Relaxed structures from a DFT study of anatase TiO2 with 1 Ba for Ti and 2 F for O in 8 formula units; lowest arrangement found, stress-free

They can include metastable forms, forms that only their symmetry keeps from distorting, and reference structures, such as a clean host or a free molecule. Many lattices were held, and may come from another functional. Learned potentials proposed many of the starting structures, and made any amorphous part.

A crystal, started in the anatase structure (1 Ba, 2 F, 14 O and 7 Ti atoms), loosely relaxed in PBEsol with the lattice free:
24
Lattice="3.695 3.7693 -0.0098 3.78 -3.8532 -0.2697 0.3469 -0.3179 -10.5971" pbc="T T T"
Ti 3.993 -0.426 -10.588
Ti 3.926 3.322 -10.43
O 3.817 -2.407 -10.273
O 4.165 1.417 -10.233
O 4.056 -0.528 -8.666
F 2.177 1.341 -8.477
O 4.013 3.248 -8.476
Ti 4.008 -2.478 -8.359
Ti 4.097 1.282 -8.093
O 5.947 1.328 -7.818
O 4.721 -2.04 -6.575
O 3.631 1.145 -6.308
F 7.272 -0.427 -5.53
Ba 2.452 -1.675 -5.34
Ti 2.289 1.97 -5.162
O 5.23 -0.688 -4.104
O 2.039 0.605 -3.935
O 5.248 1.849 -2.875
Ti 5.366 0.065 -2.49
Ti 1.653 -0.204 -2.317
O 7.29 0 -2.214
O 3.557 -0.208 -1.959
O 5.506 -0.356 -0.539
O 1.735 0.043 -0.385

A crystal, started in the anatase structure (BaTi7O14F2), relaxed in PBEsol with the lattice free:
{"group": "P-42m", "cell": {"a": 5.372, "c": 10.65}, "sites": [["Ba", "1d", 0.5, 0.5, 0], ["F", "2g", 0, 0, 0.299], ["O", "2h", 0.5, 0.5, 0.2449], ["O", "4m", 0, 0.5, 0.3133], ["O", "4n", 0.193, 0.193, 0.1016], ["O", "4n", 0.255, 0.255, 0.4648], ["Ti", "1a", 0, 0, 0], ["Ti", "2f", 0, 0.5, 0.5], ["Ti", "4n", 0.2594, 0.2594, 0.2802]]}

A crystal, started in the anatase structure (BaTi7O14F2), relaxed in r2SCAN+rVV10 with the lattice free:
{"group": "P-42m", "cell": {"a": 5.371, "c": 10.672}, "sites": [["Ba", "1d", 0.5, 0.5, 0], ["F", "2g", 0, 0, 0.3004], ["O", "2h", 0.5, 0.5, 0.2459], ["O", "4m", 0, 0.5, 0.3135], ["O", "4n", 0.1921, 0.1921, 0.1023], ["O", "4n", 0.2552, 0.2552, 0.4649], ["Ti", "1a", 0, 0, 0], ["Ti", "2f", 0, 0.5, 0.5], ["Ti", "4n", 0.2593, 0.2593, 0.2805]]}

A crystal, started in the anatase structure (BaTi7O14F2), relaxed in LDA with the lattice free:
{"group": "P-42m", "cell": {"a": 5.326, "c": 10.568}, "sites": [["Ba", "1d", 0.5, 0.5, 0], ["F", "2g", 0, 0, 0.2992], ["O", "2h", 0.5, 0.5, 0.2448], ["O", "4m", 0, 0.5, 0.3132], ["O", "4n", 0.1931, 0.1931, 0.1019], ["O", "4n", 0.2547, 0.2547, 0.4651], ["Ti", "1a", 0, 0, 0], ["Ti", "2f", 0, 0.5, 0.5], ["Ti", "4n", 0.2591, 0.2591, 0.2803]]}
